Relaxed point defects in SrWO4 (I41/a)

Each is one defect in a periodic cell, named by the atoms that it adds and removes. Nearby atoms may have rearranged, and its site needn't be the most stable one. Unless it was free, the lattice is the bulk crystal's, which may come from another functional.

Sr in place of one W atom (O40Sr11W9, charge -3, atomic moments summing to 0.8 μB), loosely relaxed in r2SCAN:
60
Lattice="-8.1469 -2.7156 5.9648 -8.1469 -2.7156 -5.9648 2.7156 -8.1469 5.9648" pbc="T T T"
O -6.131 -2.741 -3.497
O -7.44 -5.108 -2.179
Sr -5.524 -6.71 -1.468
W -8.303 -3.829 -1.204
O -4.023 -4.787 -0.505
O -6.881 -8.691 -0.435
O -9.381 -5.102 -0.392
O -6.868 -3.101 -0.336
O -9.444 -7.584 0.521
O -4.047 -7.491 0.507
O -12.279 -5.991 0.522
O -3.947 -2.102 0.454
O -1.38 -0.657 0.509
O -6.784 -6.026 0.623
Sr -10.823 -9.469 1.383
Sr -10.906 -4.11 1.393
Sr -5.43 -9.504 1.487
W -13.577 -6.765 1.483
W -8.146 -6.814 1.486
W -2.74 -6.789 1.492
W -2.689 -1.359 1.492
Sr -5.394 -4.116 1.588
O -8.908 -10.857 2.352
O -1.953 -8.153 2.354
O -7.444 -8.123 2.468
O -12.835 -8.023 2.522
O -8.89 -5.556 2.523
O -3.515 -5.492 2.453
O -1.917 -2.656 2.455
O -6.822 -2.701 2.959
O -11.833 -10.943 3.31
O -6.242 -10.954 3.411
O -4.618 -8.055 3.411
O -1.035 -5.558 3.368
O -4.396 -2.591 3.37
O -10.15 -8.096 3.48
O -11.575 -5.482 3.483
O -6.143 -5.765 3.788
W -11.106 -12.38 4.178
W 0.246 -6.627 4.175
Sr -8.229 -9.598 4.441
Sr -2.633 -9.409 4.444
W -10.862 -6.79 4.471
Sr -8.05 -4.156 4.499
Sr -2.715 -4.079 4.47
W -5.269 -7.037 4.767
O -9.83 -11.511 5.155
O -1.026 -7.498 5.154
O -12.126 -13.034 5.53
O -9.554 -6.079 5.463
O -6.706 -7.767 5.634
O -4.201 -5.753 5.571
O -6.774 -10.83 5.982
O -4.087 -8.185 5.981
O -9.628 -8.763 6.419
O -6.795 -4.838 6.589
Sr -5.432 -9.502 7.455
Sr -8.18 -6.753 7.558
O -6.749 -8.163 8.927
O -7.171 -10.781 9.274

W in place of one O atom (O39Sr10W11, charge +2), loosely relaxed in r2SCAN:
60
Lattice="-8.1469 -2.7156 5.9648 -8.1469 -2.7156 -5.9648 2.7156 -8.1469 5.9648" pbc="T T T"
O -6.194 -2.882 -3.464
O -7.329 -5.522 -2.452
W -8.311 -4.172 -1.753
Sr -5.467 -6.844 -1.5
O -3.817 -4.927 -0.581
O -6.882 -3.424 -0.616
O -6.88 -8.731 -0.478
O -9.634 -4.761 -0.513
O -4.067 -7.451 0.512
O -12.351 -6.072 0.512
O -9.412 -7.522 0.56
O -3.806 -2.165 0.625
O -1.4 -0.514 0.579
O -7.129 -5.791 0.713
W -8.205 -3.908 0.786
Sr -10.85 -9.525 1.446
Sr -5.371 -9.444 1.475
W -13.589 -6.888 1.516
W -2.729 -6.75 1.469
Sr -11.267 -4.068 1.515
Sr -5.145 -4.106 1.476
W -2.618 -1.277 1.615
W -8.307 -6.804 1.719
O -8.965 -5.094 2.317
O -8.936 -10.873 2.515
O -12.735 -8.119 2.513
O -7.315 -8.056 2.48
O -2.094 -8.074 2.482
O -3.42 -5.445 2.48
O -1.697 -2.4 2.737
O -9.777 -7.625 3.238
O -11.768 -11.085 3.285
O -6.185 -10.803 3.451
O -4.684 -8.034 3.524
O -0.82 -5.55 3.476
O -6.285 -5.522 3.491
O -4.616 -2.672 3.453
O -11.639 -5.398 3.613
W -10.897 -12.242 4.363
W 0.04 -6.803 4.437
Sr -8.083 -9.516 4.505
Sr -2.749 -9.486 4.516
W -5.483 -6.78 4.504
W -10.772 -6.684 4.464
Sr -2.716 -4.121 4.517
Sr -8.163 -4.027 4.551
O -12.152 -12.988 5.383
O -9.715 -11.376 5.381
O -6.711 -7.623 5.502
O -1.253 -7.522 5.453
O -9.546 -5.955 5.522
O -4.191 -6.031 5.496
O -6.638 -10.472 6.524
O -9.535 -8.784 6.454
O -6.727 -4.929 6.49
O -4.04 -8.873 6.566
Sr -8.095 -6.903 7.5
W -5.294 -9.585 7.594
O -6.312 -8.579 8.712
O -7.444 -10.916 9.484

W in place of one O atom (O39Sr10W11, charge +4), loosely relaxed in r2SCAN:
60
Lattice="-8.1469 -2.7156 5.9648 -8.1469 -2.7156 -5.9648 2.7156 -8.1469 5.9648" pbc="T T T"
O -6.399 -3.212 -3.281
O -7.44 -5.579 -2.415
W -7.961 -3.989 -1.777
Sr -5.496 -6.797 -1.464
O -3.763 -4.953 -0.679
O -9.443 -4.486 -0.601
O -6.788 -8.692 -0.518
O -6.67 -3.322 -0.503
O -4.101 -7.432 0.487
O -3.9 -2.105 0.459
O -9.285 -7.27 0.637
O -12.433 -6.025 0.64
W -8.141 -3.862 0.805
O -7.022 -5.657 0.861
Sr -10.705 -9.365 1.42
W -2.733 -6.79 1.439
Sr -4.978 -4.088 1.352
Sr -5.329 -9.456 1.472
W -13.619 -6.999 1.538
Sr -11.237 -3.994 1.472
W -2.709 -1.257 1.502
W -8.155 -6.773 1.884
O -7.328 -8.259 2.304
O -8.888 -4.884 2.266
O -2.182 -8.16 2.445
O -3.346 -5.447 2.44
O -9.067 -10.959 2.52
O -12.695 -8.205 2.48
O -1.971 -2.513 2.535
O -9.611 -7.478 3.265
O -6.15 -10.79 3.42
O -0.817 -5.538 3.548
O -11.62 -5.362 3.549
O -4.794 -2.973 3.552
O -4.795 -8.017 3.657
O -6.806 -6.022 3.693
W -11.002 -12.428 4.308
W -10.753 -6.619 4.435
Sr -8.082 -9.672 4.471
Sr -2.668 -9.39 4.539
W 0.067 -6.768 4.496
Sr -2.642 -4.024 4.505
Sr -8.239 -4.032 4.629
W -5.569 -6.874 4.735
O -9.825 -11.448 5.216
O -4.236 -5.878 5.384
O -12.173 -13.095 5.457
O -1.193 -7.507 5.548
O -9.608 -5.894 5.572
O -6.451 -7.98 5.941
O -9.485 -8.913 6.441
O -6.656 -5.13 6.441
O -6.504 -10.437 6.536
O 1.308 -8.608 6.539
O -3.98 -8.524 6.465
W -5.333 -9.16 7.428
Sr -8.277 -6.892 7.534
O -6.328 -8.261 8.583
O -3.889 -8.877 9.005
O -7.414 -10.802 9.45

W in place of one O atom (O39Sr10W11, charge -2), loosely relaxed in r2SCAN:
60
Lattice="-8.1469 -2.7156 5.9648 -8.1469 -2.7156 -5.9648 2.7156 -8.1469 5.9648" pbc="T T T"
O -6.242 -2.752 -3.511
O -7.199 -5.37 -2.649
W -8.335 -4.199 -1.78
Sr -5.466 -6.815 -1.512
O -6.951 -3.289 -0.75
O -9.605 -5.021 -0.635
O -6.922 -8.71 -0.405
O -3.86 -4.891 -0.433
O -6.91 -5.905 0.271
O -4.06 -7.513 0.546
O -12.438 -6.145 0.532
O -1.352 -0.53 0.535
O -9.47 -7.507 0.631
O -3.747 -2.103 0.586
W -8.14 -4.175 0.709
Sr -10.865 -9.48 1.491
Sr -5.447 -9.423 1.52
W -2.733 -6.772 1.484
W -8.158 -6.612 1.493
Sr -11.183 -4.118 1.505
Sr -5.207 -3.978 1.539
W -13.695 -6.871 1.572
W -2.567 -1.249 1.611
O -8.909 -10.804 2.434
O -9.188 -5.219 2.351
O -12.785 -8.121 2.495
O -2.026 -8.063 2.494
O -3.444 -5.471 2.485
O -1.709 -2.489 2.648
O -7.125 -7.581 2.726
O -6.369 -10.846 3.4
O -4.618 -8.099 3.478
O -10.007 -7.965 3.461
O -0.808 -5.483 3.473
O -4.55 -2.585 3.477
O -11.598 -10.702 3.564
O -11.737 -5.516 3.595
O -6.083 -5.294 3.582
W -10.96 -12.191 4.36
W -5.546 -6.831 4.37
W 0.054 -6.753 4.424
Sr -8.137 -4.026 4.374
Sr -8.122 -9.513 4.528
W -10.814 -6.755 4.502
Sr -2.783 -9.5 4.563
Sr -2.8 -4.188 4.552
O -12.216 -12.938 5.385
O -9.662 -11.442 5.386
O -1.272 -7.452 5.405
O -4.238 -6.222 5.448
O -6.742 -7.605 5.465
O -9.505 -6 5.46
O -9.538 -8.775 6.485
O -6.791 -4.879 6.48
O -6.657 -10.607 6.668
O -3.838 -9.024 6.821
Sr -8.053 -6.9 7.483
W -5.264 -9.71 7.67
O -6.313 -8.597 8.755
O -7.467 -10.917 9.536

W in place of one O atom (O39Sr10W11, charge +3, atomic moments summing to 0.8 μB), loosely relaxed in r2SCAN:
60
Lattice="-8.1469 -2.7156 5.9648 -8.1469 -2.7156 -5.9648 2.7156 -8.1469 5.9648" pbc="T T T"
O -6.404 -3.144 -3.3
O -7.423 -5.556 -2.407
W -8.048 -4.012 -1.721
Sr -5.506 -6.787 -1.45
O -3.786 -4.953 -0.638
O -9.453 -4.634 -0.563
O -6.799 -8.706 -0.515
O -6.695 -3.289 -0.524
O -4.087 -7.471 0.481
O -3.893 -2.121 0.462
O -9.316 -7.315 0.597
O -12.439 -6.026 0.627
O -1.399 -0.491 0.562
O -7 -5.716 0.791
W -8.09 -3.772 0.829
Sr -10.711 -9.363 1.436
W -2.732 -6.796 1.432
Sr -5.033 -4.095 1.401
Sr -5.38 -9.457 1.489
Sr -11.198 -4.036 1.46
W -2.7 -1.275 1.499
W -13.631 -6.965 1.56
W -8.173 -6.731 1.798
O -8.902 -4.965 2.287
O -7.355 -8.194 2.372
O -2.135 -8.153 2.428
O -9.049 -10.965 2.514
O -12.717 -8.186 2.5
O -3.383 -5.49 2.456
O -1.954 -2.536 2.525
O -9.704 -7.578 3.256
O -6.217 -10.82 3.442
O -0.821 -5.547 3.527
O -11.639 -5.404 3.531
O -4.753 -8.048 3.648
O -4.759 -2.904 3.551
O -6.671 -5.959 3.702
W -10.996 -12.376 4.308
W -10.768 -6.658 4.431
Sr -8.11 -9.61 4.463
Sr -2.658 -9.411 4.52
W 0.063 -6.776 4.48
Sr -2.638 -4.024 4.51
Sr -8.204 -4.045 4.573
W -5.509 -6.884 4.728
O -9.82 -11.412 5.237
O -12.185 -13.056 5.432
O -4.185 -5.895 5.399
O -1.192 -7.505 5.54
O -9.579 -5.921 5.524
O -6.443 -7.958 5.935
O -9.506 -8.859 6.437
O -3.96 -8.521 6.451
O -6.66 -5.095 6.459
O -6.534 -10.411 6.572
W -5.321 -9.132 7.427
Sr -8.25 -6.874 7.533
O -6.333 -8.287 8.62
O -3.852 -8.77 9.016
O -7.431 -10.835 9.46

W in place of one O atom (O39Sr10W11, charge +1, atomic moments summing to 0.8 μB), loosely relaxed in r2SCAN:
60
Lattice="-8.1469 -2.7156 5.9648 -8.1469 -2.7156 -5.9648 2.7156 -8.1469 5.9648" pbc="T T T"
O -6.225 -2.843 -3.474
O -7.307 -5.489 -2.489
W -8.275 -4.153 -1.746
Sr -5.468 -6.839 -1.481
O -6.886 -3.331 -0.675
O -9.577 -4.882 -0.551
O -6.891 -8.725 -0.452
O -3.84 -4.933 -0.535
O -4.045 -7.489 0.528
O -12.362 -6.067 0.515
O -9.416 -7.557 0.58
O -7.041 -5.847 0.625
O -3.808 -2.134 0.585
O -1.391 -0.528 0.557
W -8.181 -4.003 0.783
Sr -10.871 -9.518 1.488
Sr -5.402 -9.448 1.501
W -13.613 -6.86 1.522
W -2.72 -6.757 1.482
Sr -11.184 -4.071 1.546
Sr -5.146 -4.054 1.475
W -2.616 -1.279 1.602
W -8.264 -6.779 1.658
O -9.032 -5.209 2.374
O -8.932 -10.869 2.497
O -12.78 -8.109 2.509
O -2.054 -8.055 2.505
O -3.427 -5.451 2.484
O -7.292 -7.97 2.564
O -1.752 -2.482 2.665
O -9.883 -7.791 3.288
O -6.277 -10.849 3.41
O -11.641 -10.903 3.474
O -4.664 -8.034 3.514
O -6.235 -5.461 3.485
O -0.795 -5.53 3.484
O -4.644 -2.601 3.452
O -11.677 -5.465 3.583
W -10.872 -12.191 4.442
Sr -8.114 -9.508 4.494
Sr -2.737 -9.482 4.528
W -5.482 -6.771 4.473
W 0.025 -6.794 4.464
W -10.794 -6.737 4.455
Sr -2.725 -4.115 4.517
Sr -8.161 -4.018 4.521
O -12.168 -12.958 5.403
O -9.645 -11.405 5.474
O -6.711 -7.594 5.486
O -1.28 -7.497 5.465
O -9.529 -5.989 5.465
O -4.2 -6.046 5.486
O -6.675 -10.5 6.412
O -9.534 -8.773 6.47
O -6.742 -4.896 6.483
O -4.005 -8.868 6.61
W -5.383 -9.604 7.465
Sr -8.105 -6.874 7.488
O -6.26 -8.59 8.685
O -7.464 -10.912 9.52

W in place of one O atom (O39Sr10W11, charge +5, atomic moments summing to 0.9 μB), loosely relaxed in r2SCAN:
60
Lattice="-8.1469 -2.7156 5.9648 -8.1469 -2.7156 -5.9648 2.7156 -8.1469 5.9648" pbc="T T T"
O -6.359 -3.129 -3.271
O -7.349 -5.492 -2.647
W -7.873 -3.948 -1.95
Sr -5.48 -6.795 -1.494
O -3.784 -4.936 -0.672
O -9.135 -4.516 -0.674
O -6.778 -8.657 -0.527
O -14.834 -4.964 -0.469
O -6.777 -3.365 -0.538
O -4.094 -7.434 0.437
O -3.926 -2.09 0.457
O -12.403 -6.049 0.638
O -9.32 -7.194 0.719
O -7.039 -5.666 0.96
W -8.146 -3.891 0.967
Sr -10.714 -9.373 1.419
Sr -5.312 -9.422 1.414
W -2.746 -6.781 1.408
Sr -4.994 -4.074 1.359
W -13.6 -6.984 1.544
Sr -11.279 -3.966 1.505
W -2.725 -1.257 1.503
W -8.148 -6.818 1.974
O -7.352 -8.337 2.249
O -2.216 -8.142 2.436
O -3.36 -5.449 2.421
O -8.889 -4.787 2.368
O -9.098 -10.974 2.53
O -12.666 -8.177 2.482
O -1.991 -2.522 2.534
O -6.187 -10.87 3.255
O -9.578 -7.454 3.33
O -0.8 -5.498 3.548
O -11.628 -5.35 3.555
O -4.797 -2.997 3.565
O -4.845 -8.068 3.657
O -6.894 -6.107 3.729
W -10.98 -12.443 4.316
Sr -8.083 -9.701 4.472
Sr -2.656 -9.339 4.549
W 0.071 -6.736 4.499
W -10.768 -6.595 4.463
Sr -2.66 -4.074 4.497
W -5.596 -6.92 4.743
Sr -8.226 -4.014 4.7
O -9.769 -11.486 5.217
O -4.252 -5.925 5.363
O -1.205 -7.46 5.541
O -9.646 -5.857 5.612
O -6.459 -8.025 5.954
O -9.49 -8.918 6.414
O -6.624 -5.118 6.443
O -4 -8.557 6.481
O 1.27 -8.581 6.53
O -6.525 -10.478 6.593
W -5.349 -9.18 7.45
Sr -8.301 -6.921 7.488
O -6.329 -8.228 8.569
O -3.918 -8.92 9.029
O -7.414 -10.768 9.452

W in place of one O atom (O39Sr10W11, charge -1, atomic moments summing to 0.8 μB), loosely relaxed in r2SCAN:
60
Lattice="-8.1469 -2.7156 5.9648 -8.1469 -2.7156 -5.9648 2.7156 -8.1469 5.9648" pbc="T T T"
O -6.248 -2.779 -3.486
O -7.247 -5.406 -2.613
W -8.3 -4.17 -1.772
Sr -5.475 -6.823 -1.497
O -6.916 -3.331 -0.722
O -9.589 -4.984 -0.631
O -3.86 -4.902 -0.451
O -6.92 -8.716 -0.419
O -6.913 -5.904 0.345
O -4.032 -7.517 0.523
O -12.412 -6.128 0.535
O -1.36 -0.521 0.541
O -9.451 -7.523 0.609
O -3.77 -2.093 0.588
W -8.125 -4.2 0.744
Sr -10.878 -9.498 1.479
Sr -5.433 -9.423 1.509
W -2.724 -6.768 1.483
W -8.189 -6.656 1.539
Sr -11.164 -4.115 1.544
Sr -5.191 -3.978 1.507
W -13.675 -6.864 1.563
W -2.581 -1.245 1.609
O -9.144 -5.226 2.392
O -8.904 -10.804 2.46
O -12.805 -8.132 2.498
O -2.026 -8.053 2.503
O -3.447 -5.466 2.475
O -1.727 -2.477 2.649
O -7.148 -7.636 2.723
O -6.334 -10.841 3.404
O -9.998 -7.954 3.43
O -11.596 -10.781 3.534
O -4.622 -8.079 3.466
O -0.812 -5.488 3.474
O -6.117 -5.302 3.537
O -4.578 -2.546 3.455
O -11.737 -5.519 3.588
W -10.907 -12.172 4.417
W -5.537 -6.806 4.36
W 0.04 -6.758 4.428
Sr -8.146 -4.005 4.422
Sr -8.094 -9.5 4.528
W -10.814 -6.76 4.489
Sr -2.778 -4.168 4.539
Sr -2.783 -9.488 4.559
O -12.179 -12.941 5.411
O -1.279 -7.461 5.416
O -4.236 -6.181 5.428
O -9.656 -11.436 5.468
O -6.735 -7.574 5.45
O -9.516 -5.998 5.455
O -6.648 -10.641 6.542
O -9.535 -8.774 6.482
O -6.784 -4.869 6.486
O -3.929 -9.003 6.78
Sr -8.072 -6.886 7.47
W -5.349 -9.707 7.618
O -6.319 -8.601 8.746
O -7.472 -10.912 9.524

W in place of one Sr atom (O40Sr9W11, charge +4), relaxed in r2SCAN:
60
Lattice="-8.1469 -2.7156 5.9648 -8.1469 -2.7156 -5.9648 2.7156 -8.1469 5.9648" pbc="T T T"
O -6.647 -2.477 -3.823
O -7.336 -5.033 -2.815
W -8.174 -3.844 -1.756
Sr -5.494 -6.678 -1.568
O -9.446 -4.621 -0.788
O -6.885 -3.223 -0.71
O -3.977 -4.88 -0.503
O -6.501 -8.758 -0.269
O -6.891 -5.912 0.395
O -9.192 -7.558 0.496
O -12.527 -6.019 0.504
O -3.845 -2.035 0.521
O -6.553 -11.003 0.826
O -4.31 -8.005 0.824
Sr -5.411 -3.966 1.446
Sr -10.968 -9.487 1.527
W -5.428 -9.501 1.486
W -2.759 -7.023 1.481
W -7.914 -6.839 1.485
W -13.807 -6.74 1.489
Sr -10.755 -4.09 1.526
W -2.66 -1.129 1.491
O -6.93 -8.379 2.152
O -12.897 -7.929 2.452
O -8.823 -5.652 2.45
O -3.483 -5.746 2.469
O -7.422 -2.68 2.461
O -1.942 -2.409 2.476
O -9.019 -10.967 2.579
O -1.836 -8.043 2.576
O -6.173 -10.572 3.247
O -4.684 -8.437 3.244
O -6.232 -5.818 3.152
O -10.056 -8.054 3.475
O -11.665 -5.523 3.478
O -11.71 -10.963 3.68
O -0.545 -5.482 3.759
O -4.878 -2.658 3.763
W -5.396 -7.014 4.204
Sr -8.081 -4.185 4.396
Sr -8.253 -9.564 4.539
Sr -2.6 -9.437 4.543
W -10.86 -6.789 4.469
Sr -2.712 -4.075 4.469
W -11.09 -12.249 4.729
W 0.227 -6.755 4.731
O -4.123 -6.242 5.175
O -6.683 -7.635 5.251
O -9.593 -5.986 5.461
O -12.512 -12.962 5.686
O -9.905 -11.408 5.791
O -0.972 -7.589 5.78
O -6.68 -4.949 6.359
O -6.75 -10.226 6.478
O -9.717 -8.824 6.488
O -4.105 -8.784 6.48
Sr -8.16 -6.896 7.411
W -5.428 -9.505 7.452
O -6.15 -8.182 8.423
O -7.298 -10.76 9.651

W in place of one Sr atom (O40Sr9W11, charge +3, atomic moments summing to 1 μB), relaxed in r2SCAN:
60
Lattice="-8.1469 -2.7156 5.9648 -8.1469 -2.7156 -5.9648 2.7156 -8.1469 5.9648" pbc="T T T"
O -6.536 -2.594 -3.685
O -7.356 -5.174 -2.741
W -8.153 -3.858 -1.829
Sr -5.488 -6.697 -1.509
O -9.448 -4.549 -0.835
O -6.902 -3.23 -0.745
O -3.987 -4.861 -0.502
O -6.513 -8.772 -0.153
O -6.901 -5.922 0.435
O -9.256 -7.552 0.498
O -12.463 -6.026 0.498
O -3.869 -2.064 0.482
O -4.191 -7.896 0.691
Sr -5.437 -3.959 1.442
Sr -10.973 -9.512 1.531
W -5.428 -9.504 1.486
W -2.757 -6.956 1.47
W -7.976 -6.833 1.502
W -13.744 -6.745 1.503
Sr -10.748 -4.064 1.53
W -2.668 -1.189 1.47
O -7.036 -8.266 2.281
O -9.01 -10.976 2.537
O -1.846 -8.031 2.537
O -12.868 -7.946 2.49
O -3.476 -5.676 2.474
O -8.852 -5.633 2.491
O -7.464 -2.702 2.455
O -1.949 -2.469 2.475
O -6.161 -10.586 3.126
O -4.695 -8.42 3.125
O -6.215 -5.684 3.224
O -10.071 -8.062 3.476
O -11.65 -5.515 3.475
O -11.702 -10.978 3.717
O -0.475 -5.483 3.807
O -4.951 -2.661 3.808
W -5.418 -7.002 4.135
Sr -8.235 -9.563 4.481
Sr -2.621 -9.444 4.481
W -10.86 -6.788 4.469
Sr -8.086 -4.165 4.456
Sr -2.712 -4.073 4.469
W -11.075 -12.229 4.801
W 0.217 -6.778 4.8
O -4.124 -6.311 5.13
O -6.669 -7.631 5.219
O -9.587 -5.998 5.463
O -9.759 -11.431 5.714
O -1.101 -7.574 5.712
O -12.493 -12.952 5.811
O -9.704 -8.796 6.447
O -6.672 -4.939 6.4
O -6.774 -10.185 6.483
O -4.085 -8.824 6.483
O 1.482 -8.397 6.657
Sr -8.136 -6.901 7.407
W -5.429 -9.505 7.451
O -6.109 -8.16 8.419
O -7.302 -10.745 9.682

One Sr vacancy (O112Sr27W28, charge -2), relaxed in r2SCAN:
167
Lattice="0 -5.4313 -11.9297 -2.7156 13.5782 -5.9648 13.5782 -2.7156 5.9648" pbc="T T T"
O 0.788 5.442 -15.438
O -0.711 7.914 -15.307
O -1.955 5.425 -14.373
O 3.49 5.512 -14.405
Sr 0.005 4.065 -13.428
Sr 5.433 4.067 -13.416
W 2.714 6.788 -13.412
Sr 0.003 -1.457 -13.349
O 1.429 0.612 -12.454
O 6.784 6.025 -12.468
O 3.991 2.133 -12.435
O 1.43 6.015 -12.428
O -1.444 7.551 -12.401
O 3.985 7.566 -12.417
O 1.591 -2.065 -11.534
O 9.275 4.778 -11.528
O 4.063 -0.571 -11.408
O 1.437 3.307 -11.425
O 6.805 3.283 -11.403
O -1.424 4.839 -11.419
O 3.982 4.851 -11.43
O 1.415 8.746 -11.442
O -1.435 10.279 -11.405
Sr 5.409 -4.081 -10.441
W 2.759 -1.346 -10.438
Sr 0.004 1.34 -10.442
Sr 5.434 1.357 -10.437
Sr 10.86 1.371 -10.433
W 2.711 4.082 -10.435
W 8.106 4.06 -10.432
Sr -0.007 6.805 -10.449
Sr 5.449 6.794 -10.439
O 8.924 -2.656 -9.451
O 1.962 -0.043 -9.481
O 8.903 2.757 -9.474
O 3.462 8.224 -9.463
O 3.523 -2.642 -9.446
O 7.379 -0.094 -9.449
O 3.489 2.806 -9.447
O 1.938 5.364 -9.449
O 7.338 5.356 -9.442
O -1.944 8.232 -9.428
O 10.091 -0.111 -8.452
O 0.781 2.816 -8.455
O 4.678 -5.504 -8.429
O 11.64 -2.657 -8.439
O 6.218 -2.641 -8.448
O 0.805 -2.519 -8.388
O 4.667 -0.077 -8.442
O 6.198 2.789 -8.435
O 10.052 5.233 -8.385
O -0.763 5.368 -8.443
O 4.642 5.356 -8.446
O 0.762 8.235 -8.446
O 6.167 8.222 -8.431
O -0.773 10.795 -8.431
Sr 2.618 -4.071 -7.529
Sr 8.149 -4.092 -7.454
W 5.428 -1.37 -7.463
W 10.871 -1.376 -7.453
Sr 2.713 1.354 -7.464
Sr 8.158 1.353 -7.463
W 0.006 4.084 -7.459
W 5.434 4.085 -7.461
Sr 2.714 6.799 -7.46
Sr 8.241 6.792 -7.526
W -0.008 -1.295 -7.422
W 10.871 4.013 -7.42
W -0.011 9.509 -7.45
W 5.422 9.509 -7.45
O 12.024 -5.985 -6.527
O 4.147 -2.132 -6.475
O 9.576 -2.137 -6.475
O 6.703 -0.595 -6.471
O 12.138 -0.579 -6.468
O 4.16 3.312 -6.467
O 1.284 4.856 -6.468
O 6.713 4.85 -6.471
O -1.277 8.715 -6.461
O 4.14 8.736 -6.462
O 1.287 10.265 -6.473
O 1.273 -0.524 -6.414
O 9.595 3.241 -6.406
O 6.696 -3.299 -5.475
O 12.148 -3.269 -5.468
O 4.161 0.591 -5.474
O 9.583 0.565 -5.458
O 6.716 2.119 -5.466
O 1.278 2.158 -5.475
O -1.273 6.003 -5.46
O 4.156 6.021 -5.475
O 6.719 7.553 -5.482
O -1.285 11.411 -5.464
O 9.55 -4.834 -5.437
O 9.574 6.027 -5.434
O 1.288 7.545 -5.449
W 5.414 -4.072 -4.489
W 10.849 -4.034 -4.479
Sr 2.709 -1.356 -4.476
Sr 8.14 -1.365 -4.48
W 0.009 1.362 -4.486
W 5.436 1.353 -4.474
W 10.859 1.36 -4.481
Sr 2.716 4.075 -4.469
Sr 8.148 4.073 -4.484
W 0.004 6.772 -4.464
W 5.442 6.789 -4.49
W 10.86 6.797 -4.454
Sr 2.722 9.508 -4.473
Sr 8.16 9.499 -4.475
W 0.01 12.178 -4.474
O 4.655 -2.792 -3.493
O 10.07 -2.73 -3.512
O 0.775 0.086 -3.494
O 6.224 0.08 -3.489
O 11.638 0.098 -3.482
O 10.094 2.633 -3.477
O 4.681 2.654 -3.501
O 0.768 5.494 -3.472
O 6.208 5.509 -3.497
O -0.773 8.044 -3.476
O 4.674 8.069 -3.499
O 10.099 8.073 -3.456
O 6.189 10.925 -3.5
O 11.564 -5.203 -3.38
O 7.364 -2.795 -2.481
O 12.818 -2.711 -2.451
O 3.55 0.093 -2.546
O 8.921 0.083 -2.488
O 1.962 2.638 -2.515
O 7.385 2.638 -2.48
O 3.498 5.509 -2.486
O 8.919 5.489 -2.486
O 1.955 8.07 -2.496
O 7.375 8.058 -2.486
Sr 10.86 -1.357 -1.505
Sr 5.42 -1.349 -1.49
W 2.776 1.368 -1.531
W 8.154 1.357 -1.492
Sr 5.44 4.077 -1.486
Sr 10.866 4.072 -1.486
W 2.719 6.79 -1.502
W 8.154 6.779 -1.502
Sr 10.863 9.601 -1.417
O 1.556 0.554 -0.564
O 12.305 -4.831 -0.471
O 9.424 -3.299 -0.504
O 6.88 0.581 -0.506
O 12.3 0.596 -0.515
O 4.081 2.118 -0.543
O 9.437 2.123 -0.503
O 6.882 6.009 -0.501
O 9.439 7.527 -0.519
O 6.874 -2.128 0.493
O 12.292 -2.111 0.498
O 4.025 -0.604 0.528
O 9.421 -0.585 0.489
O 6.887 3.288 0.496
O 9.437 4.826 0.507
W 8.149 -1.356 1.488
Sr 10.871 1.345 1.497
W 8.156 4.059 1.495
O 7.359 -0.085 2.471
O 12.813 -0.076 2.464
O 10.031 -0.098 3.42
O 11.621 -2.639 3.454
W 10.804 -1.372 4.437
